Relaxed crystal structures

Rh2MnSn (Fm-3m), relaxed in r2SCAN+rVV10:
{"group": "Fm-3m", "cell": {"a": 6.23}, "sites": [["Mn", "4a", 0, 0, 0], ["Sn", "4b", 0.5, 0.5, 0.5], ["Rh", "8c", 0.25, 0.25, 0.25]]}

MnRh (Pm-3m), relaxed in r2SCAN+rVV10:
{"group": "Pm-3m", "cell": {"a": 3.012}, "sites": [["Mn", "1a", 0, 0, 0], ["Rh", "1b", 0.5, 0.5, 0.5]]}

MnRhPt2 (P4/mmm), relaxed in r2SCAN+rVV10:
{"group": "P4/mmm", "cell": {"a": 3.843, "c": 3.893}, "sites": [["Mn", "1a", 0, 0, 0], ["Rh", "1c", 0.5, 0.5, 0], ["Pt", "2e", 0, 0.5, 0.5]]}

MnRhPdIn (I-4m2), relaxed in r2SCAN+rVV10:
{"group": "I-4m2", "cell": {"a": 4.23, "c": 6.901}, "sites": [["Mn", "2a", 0, 0, 0], ["Rh", "2c", 0, 0.5, 0.25], ["Pd", "2d", 0, 0.5, 0.75], ["In", "2b", 0, 0, 0.5]]}

Mn2Rh3Sb (P-3m1), relaxed in r2SCAN+rVV10:
{"group": "P-3m1", "cell": {"a": 4.369, "c": 5.381}, "sites": [["Sb", "1a", 0, 0, 0], ["Rh", "1b", 0, 0, 0.5], ["Mn", "2d", "1/3", "2/3", 0.3436], ["Rh", "2d", "1/3", "2/3", 0.8324]]}

Mn3Rh4Sb (R-3m), relaxed in r2SCAN+rVV10:
{"group": "R-3m", "cell": {"a": 4.344, "c": 21.347}, "sites": [["Sb", "3a", 0, 0, 0], ["Mn", "3b", 0, 0, 0.5], ["Mn", "6c", 0, 0, 0.2461], ["Rh", "6c", 0, 0, 0.1248], ["Rh", "6c", 0, 0, 0.3749]]}

Rh2MnPb (Fm-3m), relaxed in r2SCAN+rVV10:
{"group": "Fm-3m", "cell": {"a": 6.331}, "sites": [["Mn", "4a", 0, 0, 0], ["Pb", "4b", 0.5, 0.5, 0.5], ["Rh", "8c", 0.25, 0.25, 0.25]]}

Mn5Rh7Sb2 (R-3m), relaxed in r2SCAN+rVV10:
{"group": "R-3m", "cell": {"a": 4.355, "c": 37.473}, "sites": [["Rh", "3a", 0, 0, 0], ["Sb", "6c", 0, 0, 0.072], ["Rh", "6c", 0, 0, 0.1429], ["Mn", "6c", 0, 0, 0.2119], ["Rh", "6c", 0, 0, 0.2857], ["Mn", "6c", 0, 0, 0.3558], ["Rh", "6c", 0, 0, 0.4286], ["Mn", "3b", 0, 0, 0.5]]}

Mn3Rh3PdSn (R3m), relaxed in r2SCAN+rVV10:
{"group": "R3m", "cell": {"a": 4.361, "c": 21.444}, "sites": [["Sn", "3a", 0, 0, 0], ["Rh", "3a", 0, 0, 0.1253], ["Mn", "3a", 0, 0, 0.2476], ["Rh", "3a", 0, 0, 0.375], ["Mn", "3a", 0, 0, 0.4979], ["Rh", "3a", 0, 0, 0.6226], ["Mn", "3a", 0, 0, 0.7503], ["Pd", "3a", 0, 0, 0.8727]]}

Mn3Rh4Bi (R-3m), relaxed in r2SCAN+rVV10:
{"group": "R-3m", "cell": {"a": 4.383, "c": 21.674}, "sites": [["Bi", "3a", 0, 0, 0], ["Mn", "3b", 0, 0, 0.5], ["Mn", "6c", 0, 0, 0.245], ["Rh", "6c", 0, 0, 0.1267], ["Rh", "6c", 0, 0, 0.3778]]}

Mn3Rh4Bi (R-3m), relaxed in PBE:
{"group": "R-3m", "cell": {"a": 4.417, "c": 21.931}, "sites": [["Bi", "3a", 0, 0, 0], ["Mn", "3b", 0, 0, 0.5], ["Mn", "6c", 0, 0, 0.2449], ["Rh", "6c", 0, 0, 0.1275], ["Rh", "6c", 0, 0, 0.3792]]}

Rh2MnSb (I4/mmm), relaxed in r2SCAN+rVV10:
{"group": "I4/mmm", "cell": {"a": 4.14, "c": 7.06}, "sites": [["Mn", "2a", 0, 0, 0], ["Sb", "2b", 0, 0, 0.5], ["Rh", "4d", 0, 0.5, 0.25]]}

Mn3Rh4As (R-3m), relaxed in r2SCAN+rVV10:
{"group": "R-3m", "cell": {"a": 4.278, "c": 20.926}, "sites": [["As", "3a", 0, 0, 0], ["Mn", "3b", 0, 0, 0.5], ["Mn", "6c", 0, 0, 0.2466], ["Rh", "6c", 0, 0, 0.1219], ["Rh", "6c", 0, 0, 0.3723]]}

Mn3Rh4Bi (I4/mmm), relaxed in r2SCAN+rVV10:
{"group": "I4/mmm", "cell": {"a": 4.391, "c": 12.435}, "sites": [["Bi", "2a", 0, 0, 0], ["Mn", "2b", 0, 0, 0.5], ["Mn", "4e", 0, 0, 0.2525], ["Rh", "8g", 0, 0.5, 0.1296]]}

Mn3Rh4Bi (Im-3m), relaxed in r2SCAN+rVV10:
{"group": "Im-3m", "cell": {"a": 6.228}, "sites": [["Bi", "2a", 0, 0, 0], ["Mn", "6b", 0, 0.5, 0.5], ["Rh", "8c", 0.25, 0.25, 0.25]]}
